Relaxed structures from a DFT study of the aqueous equilibrium [NbO(H2PO4)(OH)2(H2O)2] ⇌ [NbO(HPO4)(OH)2(H2O)]⁻ + H2O + H⁺; ligand, in any protonation state: phosphate

They can include metastable forms and fragments. Learned potentials proposed many of the starting structures.

A dissolved species (8 H, 1 Nb, 9 O and 1 P atoms, singlet), relaxed in B3LYP-D4 in a continuum of water:
19
pbc="F F F"
Nb -1.044 -0.676 -0.712
O 0.132 -0.866 0.994
P 1.629 -0.824 1.325
O 2.062 -1.37 2.627
O 2.395 -1.556 0.139
O 1.955 0.744 1.172
O 0.55 -0.963 -1.816
O -2.332 0.184 0.904
O -0.096 1.58 -0.569
O -1.737 -2.26 -0.731
O -2.237 0.241 -1.919
H 2.865 1.006 1.392
H 0.68 1.592 0.029
H -2.184 1.196 -2.086
H -0.695 2.266 -0.237
H -2.933 0.913 0.676
H 0.974 -0.181 -2.208
H 1.909 -1.452 -0.72
H -1.894 0.426 1.738

A dissolved species (6 H, 1 Nb, 8 O and 1 P atoms, singlet), relaxed in B3LYP-D4 in a continuum of water:
16
pbc="F F F"
Nb 0.587 -1.251 0.034
O 0.765 0.593 1.272
P -0.727 0.89 1.284
O -1.325 -0.345 0.61
O -1.203 1.14 2.753
O -1.122 2.215 0.53
O 0.233 0.675 -1.565
O 2.434 -1.049 -0.481
O -0.269 -2.152 -1.441
O 0.724 -2.48 1.236
H -2.11 1.473 2.882
H -0.892 2.161 -0.423
H -0.267 0.424 -2.358
H 1.032 1.119 -1.894
H 2.711 -0.342 -1.085
H -0.572 -3.07 -1.355

A dissolved species (8 H, 1 Nb, 9 O and 1 P atoms, singlet), relaxed in B3LYP-D4 in a continuum of water:
19
pbc="F F F"
Nb -0.847 -0.308 0.797
O -1.252 1.09 -0.594
P -0.778 1.41 -2.04
O -1.581 2.39 -2.796
O -0.733 0.008 -2.784
O 0.721 1.919 -1.901
O -0.32 -1.575 -0.649
O 1.522 0.44 0.248
O 0.217 -1.828 2.026
O -2.449 -0.804 1.202
O -0.326 0.848 2.27
H -0.56 -0.738 -2.141
H 1.206 1.448 -1.173
H 0.59 -1.899 -0.748
H 2.153 -0.264 0.025
H 1.942 0.954 0.957
H 0.806 -1.511 2.731
H 0.663 -2.573 1.59
H -0.974 0.993 2.979

A dissolved species (8 H, 1 Nb, 9 O and 1 P atoms, singlet), relaxed in B3LYP-D4 in a continuum of water:
19
pbc="F F F"
Nb -0.734 -0.895 -0.228
O 0.169 -0.758 1.561
P 0.822 0.369 2.414
O 1.087 0.046 3.829
O -0.142 1.617 2.261
O 2.183 0.739 1.679
O 0.54 -2.084 -1.101
O 1.211 0.595 -0.881
O -1.362 -0.47 -2.325
O -2.082 -1.896 0.143
O -1.393 0.989 0.002
H -0.681 1.569 1.413
H 2.058 0.787 0.697
H 0.303 -3.019 -1.205
H 0.958 1.468 -1.226
H 1.801 0.208 -1.548
H -1.578 0.451 -2.551
H -0.808 -0.816 -3.045
H -2.351 1.1 0.111

A dissolved species (8 H, 1 Nb, 9 O and 1 P atoms, singlet), relaxed in B3LYP-D4 in a continuum of water:
19
pbc="F F F"
Nb -1.212 -0.154 0.241
O 0.082 1.314 0.287
P 1.643 1.648 0.286
O 2.313 0.655 1.202
O 2.088 1.198 -1.216
O 1.857 3.106 0.479
O 0.422 -1.069 1.401
O 0.13 -0.762 -1.51
O -2.331 0.578 -1.1
O -2.187 0.372 1.76
O -1.757 -1.963 0.111
H 1.94 1.887 -1.888
H 0.668 -1.995 1.248
H 1.273 -0.509 1.412
H 0.931 -0.201 -1.622
H 0.427 -1.686 -1.542
H -2.233 0.55 -2.065
H -2.761 -0.154 2.342
H -1.293 -2.813 0.176

A dissolved species (8 H, 1 Nb, 9 O and 1 P atoms, singlet), relaxed in B3LYP-D4 in a continuum of water:
19
pbc="F F F"
Nb 0.613 0.913 0.666
O -1.011 -0.168 0.915
P -2.04 -1.11 0.16
O -3.193 -1.462 1.031
O -1.057 -2.401 -0.038
O -2.32 -0.508 -1.199
O 1.325 -1.07 -0.21
O -0.318 1.092 -1.323
O 1.496 0.344 2.238
O 2.105 1.59 -0.28
O -0.125 2.522 1.3
H -1.405 -3.079 -0.641
H 1.766 -1.038 -1.074
H 0.611 -1.747 -0.276
H 0.233 1.02 -2.119
H -1.136 0.496 -1.448
H 1.994 -0.47 2.416
H 2.347 1.634 -1.218
H 0.115 3.442 1.098

A dissolved species (8 H, 1 Nb, 9 O and 1 P atoms, singlet), relaxed in B3LYP-D4 in a continuum of water:
19
pbc="F F F"
Nb 0.969 -0.143 -1.293
O 0.463 1.335 0.067
P -0.238 1.431 1.427
O -1.793 1.212 1.186
O 0.323 0.498 2.45
O -0.143 2.956 1.833
O -1.246 -0.993 -0.386
O -0.185 0.593 -2.659
O 1.565 -1.052 0.662
O 1.116 -1.981 -1.905
O 2.501 0.459 -1.819
H -1.935 0.386 0.664
H -1.877 -1.235 -1.085
H 1.187 -0.625 1.481
H -1.144 0.444 -2.651
H 0.432 -2.629 -1.672
H 1.464 -2.013 0.756
H -1.161 -1.787 0.168
H -0.298 3.145 2.776

A dissolved species with 12 outer waters (32 H, 1 Nb, 21 O and 1 P atoms, singlet), relaxed in B3LYP-D4 in a continuum of water:
55
pbc="F F F"
Nb -0.177 -1.556 -0.951
O 0.924 -1.552 0.829
P 2.144 -0.794 1.359
O 2.745 -1.358 2.604
O 3.216 -0.77 0.193
O 1.638 0.697 1.551
O 1.465 -0.87 -1.767
O -1.851 -1.953 0.467
O -0.738 0.512 0.064
O -0.111 -3.266 -1.29
O -1.356 -0.899 -2.309
H 2.145 1.307 2.207
H -0.07 0.761 0.733
H -1.373 0.063 -2.592
H -0.968 1.36 -0.396
H -2.185 -1.121 0.842
H 1.456 -0.023 -2.287
H 2.732 -0.775 -0.692
H -1.622 -2.542 1.252
O 2.915 2.215 3.168
H 3.413 1.56 3.726
H 2.313 2.673 3.776
O -1.333 1.58 -3.26
H -2.139 1.585 -3.832
H -1.452 2.222 -2.524
O 4.194 0.152 4.354
H 3.695 -0.47 3.769
H 3.918 -0.069 5.256
O 1.379 1.447 -3.143
H 0.427 1.537 -3.391
H 1.889 1.525 -3.963
O -3.502 1.106 -4.856
H -3.536 0.147 -4.614
H -4.349 1.471 -4.561
O 1.709 2.755 -0.689
H 1.716 2.3 -1.559
H 1.748 2.037 -0.031
O 0.862 -2.734 4.093
H 1.55 -2.233 3.594
H 0.575 -2.133 4.797
O -0.109 -5.331 0.607
H -0.483 -4.797 1.338
H -0.067 -4.688 -0.132
O -1.053 2.996 -0.971
H -0.085 3.116 -0.825
H -1.521 3.632 -0.381
O -3.307 -1.556 -4.12
H -2.62 -1.447 -3.42
H -4.082 -1.914 -3.66
O -2.455 4.752 0.629
H -2.761 4.335 1.45
H -1.922 5.507 0.925
O -1.183 -3.512 2.485
H -0.456 -3.19 3.083
H -1.903 -3.799 3.067

A dissolved species with 12 outer waters (32 H, 1 Nb, 21 O and 1 P atoms, singlet), relaxed in B3LYP-D4 in a continuum of water:
55
pbc="F F F"
Nb 0.028 -1.473 -0.961
O 1.245 -1.117 0.694
P 2.706 -0.715 0.922
O 3.198 -0.851 2.325
O 3.586 -1.629 -0.038
O 2.817 0.765 0.389
O 1.686 -1.836 -1.973
O -1.311 -0.444 0.389
O 0.658 0.798 -1.403
O -0.455 -3.106 -0.546
O -1.186 -1.119 -2.389
H 3.517 1.387 0.836
H 1.39 1.086 -0.822
H -1.432 -0.276 -2.871
H -0.059 1.474 -1.324
H -2.146 -0.015 0.049
H 1.981 -1.151 -2.595
H 3.076 -1.837 -0.868
H -0.918 0.2 1.055
O 1.677 1 3.788
H 2.147 1.858 3.719
H 2.272 0.345 3.361
O -1.449 2.523 -1.365
H -1.423 3.461 -1.122
H -2.211 2.125 -0.883
O 2.959 3.498 3.474
H 3.443 3.857 4.235
H 2.366 4.214 3.193
O -4.556 0.032 -2.684
H -4.361 -0.94 -2.632
H -5.489 0.117 -2.928
O -0.406 1.362 2.069
H 0.345 1.191 2.698
H -1.132 1.689 2.622
O -2.104 1.045 -3.638
H -3.039 0.814 -3.447
H -1.883 1.737 -2.978
O -3.564 -2.489 -2.439
H -2.682 -2.049 -2.486
H -3.62 -2.755 -1.492
O 4.513 2.286 1.516
H 5.043 1.639 2.045
H 4.001 2.794 2.187
O -1.63 -4.793 -2.535
H -2.395 -4.215 -2.711
H -1.14 -4.295 -1.848
O -3.45 0.93 -0.385
H -3.96 0.63 -1.181
H -4.098 1.083 0.318
O -3.196 -3.288 0.224
H -2.228 -3.263 0.064
H -3.355 -2.573 0.859
O 5.666 0.208 2.892
H 5.752 0.34 3.849
H 4.806 -0.262 2.772

A dissolved species (5 H, 1 Nb, 8 O and 1 P atoms, charge -1, singlet), relaxed in B3LYP-D4 in a continuum of water:
15
pbc="F F F"
Nb 0.732 -0.655 0.979
O -1.366 -0.205 0.953
P -1.243 1.313 0.634
O 0.313 1.42 0.636
O -1.734 1.396 -0.903
O -1.984 2.285 1.475
O 1.071 -0.698 2.68
O 0.335 -2.536 0.67
O 2.527 -0.396 0.279
O 0.161 -0.69 -1.493
H -0.001 -2.786 -0.205
H -1.94 2.294 -1.213
H -0.464 0.018 -1.739
H 2.684 -0.166 -0.65
H 0.91 -0.593 -2.102

A dissolved species (3 H, 1 Nb, 7 O and 1 P atoms, charge -1, singlet), relaxed in B3LYP-D4 in a continuum of water:
12
pbc="F F F"
Nb 0.22 -0.193 0.956
O 0.629 -0.286 -3.047
P -0.084 0.153 -1.824
O -0.617 -0.955 -0.861
O -1.327 1.045 -2.311
O 0.728 0.971 -0.769
O -1.047 0.705 1.708
O 0.129 -2 1.64
O 1.903 0.357 1.731
H -1.878 1.394 -1.589
H -0.653 -2.35 2.096
H 1.998 1.159 2.27

A dissolved species (7 H, 1 Nb, 9 O and 1 P atoms, charge -1, singlet), relaxed in B3LYP-D4 in a continuum of water:
18
pbc="F F F"
Nb -1.386 -0.612 -0.369
O 0.69 -0.722 0.586
P 1.81 0.296 0.469
O 3.084 -0.346 1.185
O 1.492 1.657 1.015
O 2.235 0.373 -1.066
O -1.161 -2.469 -0.897
O -0.226 0.184 -1.837
O -2.953 -0.201 -1.003
O -1.926 -0.889 1.516
O -1.157 1.605 0.387
H 3.779 0.291 1.423
H 1.37 0.353 -1.593
H -1.854 -2.941 -1.383
H -0.643 0.816 -2.441
H -1.21 -0.965 2.165
H -0.226 1.793 0.686
H -1.718 1.779 1.159

A dissolved species (5 H, 1 Nb, 8 O and 1 P atoms, charge -1, singlet), relaxed in B3LYP-D4 in a continuum of water:
15
pbc="F F F"
Nb -0.362 1.017 -0.496
O 0.64 -2.422 0.22
P 0.415 -1.504 1.501
O 1.802 -0.745 1.769
O 0.08 -2.326 2.686
O -0.588 -0.422 1.065
O -0.382 1.989 -2.181
O -0.289 -0.722 -1.523
O 1.207 1.487 0.111
O -1.875 1.922 0.32
H 0.354 -1.914 -0.605
H 1.88 0.074 1.225
H -1.085 1.884 -2.841
H 0.009 -0.66 -2.444
H -1.806 2.342 1.193

A dissolved species (3 H, 1 Nb, 7 O and 1 P atoms, charge -1, singlet), relaxed in B3LYP-D4 in a continuum of water:
12
pbc="F F F"
Nb -0.313 0.315 -1.119
O 1.23 -0.732 -0.104
P 0.334 -1.47 0.945
O -1.037 -0.871 0.488
O 0.678 -0.897 2.401
O 0.447 -2.944 1.024
O -0.66 -0.549 -2.578
O -1.855 1.457 -0.862
O 1.031 1.604 -1.654
H 0.624 0.071 2.477
H -2.017 1.902 -0.015
H 1.537 2.115 -1.001

A dissolved species (5 H, 1 Nb, 8 O and 1 P atoms, charge -1, singlet), relaxed in B3LYP-D4 in a continuum of water:
15
pbc="F F F"
Nb 0.77 -0.014 0.914
O -0.598 -1.174 -0.245
P -1.72 -0.669 -1.168
O -2.589 0.356 -0.291
O -2.627 -1.67 -1.774
O -1 0.196 -2.293
O 1.202 0.581 -0.964
O -0.512 0.988 1.55
O 2.378 0.894 1.541
O 1.011 -1.593 2.011
H -2.047 0.787 0.411
H -0.093 0.486 -1.955
H 1.81 1.33 -1.052
H 2.476 1.857 1.584
H 1.54 -2.357 1.73

A dissolved species (7 H, 1 Nb, 9 O and 1 P atoms, charge -1, singlet), relaxed in B3LYP-D4 in a continuum of water:
18
pbc="F F F"
Nb 0.101 -1.021 0.127
O -1.224 0.129 -0.811
P -1.328 1.649 -1.277
O -1.165 2.506 -0.035
O -2.536 1.884 -2.122
O -0.023 1.808 -2.213
O 0.103 0.84 1.527
O -0.072 -2.504 -1.052
O 1.623 -1.566 1.228
O -1.125 -1.616 1.487
O 1.477 0.041 -0.839
H 1.434 -2.003 2.073
H 2.252 0.411 -0.391
H 0.396 -3.353 -1.014
H 0.722 1.271 -1.828
H -1.275 -1.232 2.364
H -0.356 1.597 1.04
H 0.995 1.158 1.735

A dissolved species (7 H, 1 Nb, 9 O and 1 P atoms, charge -1, singlet), relaxed in B3LYP-D4 in a continuum of water:
18
pbc="F F F"
Nb 0.763 -0.58 0.35
O -0.362 -0.379 -1.412
P -1.57 0.522 -1.748
O -2.141 0.419 -3.111
O -2.674 0.161 -0.654
O -1.092 2.009 -1.455
O -1.018 -0.707 1.256
O 1.553 -0.878 2.092
O 0.47 1.475 0.55
O 0.936 -2.423 -0.267
O 2.409 0.03 -0.46
H -2.228 -0.18 0.177
H 1.477 -3.077 0.201
H -1.205 -0.241 2.086
H -0.439 1.988 -0.673
H 2.739 0.941 -0.432
H -0.129 1.71 1.275
H 2.51 -0.788 2.224

A dissolved species with 12 outer waters (29 H, 1 Nb, 20 O and 1 P atoms, charge -1, singlet), relaxed in B3LYP-D4 in a continuum of water:
51
pbc="F F F"
Nb 1.988 -0.224 0.795
O 0.068 0.656 1.136
P 0.405 2.108 0.634
O 1.867 1.835 0.183
O -0.413 2.406 -0.684
O 0.197 3.174 1.658
O 2.729 -0.072 2.361
O 1.248 -2.021 1.038
O 3.59 -0.345 -0.294
O 0.929 -0.696 -1.413
H 0.503 -2.341 0.487
H -1.364 2.815 -0.579
H 0.844 0.089 -2.002
H 3.573 -0.052 -1.241
H 1.498 -1.325 -1.924
O -2.748 3.357 -0.414
H -2.726 3.656 0.533
H -3.33 2.554 -0.414
O -3.235 -0.518 3.371
H -2.887 -0.62 2.449
H -2.502 -0.783 3.948
O 2.951 -4.159 1.238
H 2.435 -4.954 1.034
H 2.295 -3.419 1.231
O 4.339 -2.975 -0.873
H 3.896 -3.507 -0.172
H 4.202 -2.047 -0.575
O -2.326 -0.54 0.813
H -2.061 -1.332 0.296
H -1.476 -0.045 0.923
O -2.371 4.019 2.195
H -1.44 3.707 2.106
H -2.835 3.328 2.723
O 0.896 1.588 -2.964
H 0.33 1.589 -3.751
H 0.382 2.043 -2.261
O -3.805 2.153 3.667
H -4.743 2.226 3.436
H -3.591 1.192 3.556
O 2.602 -2.305 -2.855
H 2.293 -3.024 -3.425
H 3.231 -2.709 -2.201
O -4.215 1.054 -0.323
H -4.426 0.708 -1.204
H -3.538 0.43 0.045
O 3.505 0.376 -2.971
H 2.674 0.891 -3.017
H 3.233 -0.537 -3.194
O -1.001 -2.45 -0.661
H -0.453 -1.797 -1.158
H -1.214 -3.16 -1.285

A dissolved species with 12 outer waters (29 H, 1 Nb, 20 O and 1 P atoms, charge -1, singlet), relaxed in B3LYP-D4 in a continuum of water:
51
pbc="F F F"
Nb 1.647 0.178 0.955
O -0.437 0.713 0.735
P -0.225 2.261 0.683
O 1.328 2.266 0.597
O -0.792 2.83 -0.677
O -0.82 3.001 1.844
O 1.724 0.236 2.707
O 1.132 -1.678 0.716
O 3.532 0.247 0.554
O 1.466 0.068 -1.49
H 0.572 -1.948 -0.051
H -1.832 2.877 -0.708
H 1.226 0.871 -2.022
H 3.879 0.051 -0.341
H 2.323 -0.259 -1.853
O -3.477 2.159 2.015
H -3.385 1.186 2.148
H -2.557 2.497 2.095
O -2.288 -0.894 -0.343
H -1.63 -0.239 0.001
H -1.726 -1.545 -0.811
O 3.951 -0.954 -1.947
H 3.828 -1.843 -1.536
H 4.488 -1.079 -2.742
O -0.199 -2.167 -1.682
H 0.336 -2.927 -2.014
H 0.337 -1.364 -1.863
O -0.72 -0.732 3.873
H 0.112 -0.392 3.48
H -0.527 -1.657 4.088
O 0.741 2.514 4.124
H 1.185 1.721 3.762
H 0.139 2.77 3.391
O -3.875 0.524 -2.024
H -3.281 -0.045 -1.466
H -3.473 0.522 -2.906
O 3.182 -3.155 -0.505
H 2.545 -2.668 0.069
H 3.762 -3.648 0.095
O -3.094 -0.593 2.382
H -2.238 -0.647 2.866
H -2.882 -0.883 1.472
O -3.338 2.837 -0.668
H -3.585 2.04 -1.203
H -3.515 2.576 0.271
O 0.718 2.255 -2.899
H 0.09 2.552 -2.203
H 0.164 2.01 -3.655
O 1.46 -4.266 -2.354
H 2.162 -3.97 -1.727
H 1.863 -4.204 -3.233

A dissolved species with 12 outer waters (31 H, 1 Nb, 21 O and 1 P atoms, charge -1, singlet), relaxed in B3LYP-D4 in a continuum of water:
54
pbc="F F F"
Nb -1.734 0.383 -0.98
O 0.45 0.415 -0.414
P 1.628 1.112 -1.1
O 2.983 0.598 -0.499
O 1.502 2.614 -1.06
O 1.684 0.566 -2.593
O -1.725 -1.538 -0.801
O -0.86 0.447 -2.81
O -3.371 0.746 -1.464
O -1.996 0.751 0.991
O -1.269 2.655 -1.072
H 3.301 1.079 0.371
H 0.712 0.487 -2.9
H -2.563 -2.077 -0.859
H -1.347 0.862 -3.537
H -1.263 0.481 1.581
H -0.295 2.825 -1.075
H -1.623 3.118 -0.271
O -2.34 3.418 1.312
H -1.664 3.766 1.914
H -2.262 2.432 1.38
O 2.85 -0.113 3.447
H 1.953 -0.228 3.037
H 3.309 -0.951 3.283
O 3.713 1.744 1.639
H 3.456 1.097 2.346
H 3.059 2.481 1.709
O 1.708 3.632 1.468
H 1.581 3.357 0.527
H 1.971 4.563 1.429
O 0.42 -0.262 2.224
H 0.223 -1.208 2.049
H 0.617 0.068 1.317
O -5.472 -0.663 -0.253
H -4.864 -0.097 -0.777
H -5.159 -0.512 0.671
O -4.28 -0.112 2.189
H -3.427 0.189 1.778
H -4.048 -0.911 2.686
O 2.631 -2.252 0.137
H 1.708 -2.395 0.446
H 2.748 -1.284 0.112
O 2.433 -2.232 -2.639
H 2.501 -2.349 -1.661
H 2.184 -1.292 -2.734
O -0.001 -2.689 0.962
H -0.648 -2.335 0.299
H -0.3 -3.583 1.181
O -4.044 -2.892 -0.934
H -4.117 -3.563 -0.238
H -4.653 -2.159 -0.654
O 4.977 -2.483 -3.665
H 4.058 -2.409 -3.304
H 4.969 -3.296 -4.191

A dissolved species with 12 outer waters (31 H, 1 Nb, 21 O and 1 P atoms, charge -1, singlet), relaxed in B3LYP-D4 in a continuum of water:
54
pbc="F F F"
Nb -0.249 0.121 -0.76
O 1.89 -0.157 -0.231
P 3.077 0.783 -0.461
O 4.413 0.084 -0.021
O 2.888 2.124 0.205
O 3.256 0.93 -2.031
O -0.406 -1.666 -1.473
O 0.661 0.929 -2.337
O -1.906 0.699 -1.006
O -0.421 -0.347 1.187
O 0.196 2.233 0.114
H 4.486 0.002 0.999
H 2.32 0.978 -2.409
H -1.237 -1.922 -1.961
H 0.117 1.362 -3.042
H 0.38 -0.508 1.729
H 1.169 2.357 0.263
H -0.255 2.341 0.985
O -3.484 2.313 0.559
H -4.289 1.814 0.764
H -2.981 1.737 -0.065
O 4.43 -0.022 2.566
H 4.343 0.946 2.744
H 3.536 -0.386 2.767
O -2.773 -2.262 -2.647
H -2.919 -1.427 -3.139
H -3.25 -2.103 -1.799
O 2.318 -2.718 0.801
H 1.472 -3.198 0.637
H 2.226 -1.887 0.286
O -1.376 1.969 2.379
H -2.2 2.142 1.87
H -1.131 1.053 2.114
O -0.867 1.983 -4.365
H -1.073 2.922 -4.242
H -1.708 1.508 -4.163
O -2.07 -2.399 1.723
H -1.472 -1.61 1.609
H -2.308 -2.418 2.661
O -3.8 -1.347 -0.21
H -3.249 -0.566 -0.416
H -3.302 -1.791 0.513
O -3.002 0.461 -3.493
H -2.714 0.611 -2.559
H -3.901 0.82 -3.55
O 4.027 2.704 2.596
H 3.333 3.005 3.203
H 3.569 2.559 1.729
O 1.838 -1.032 2.849
H 2.012 -1.789 2.23
H 1.576 -1.434 3.691
O -0.155 -3.834 0.202
H -0.232 -3.12 -0.475
H -0.804 -3.548 0.879
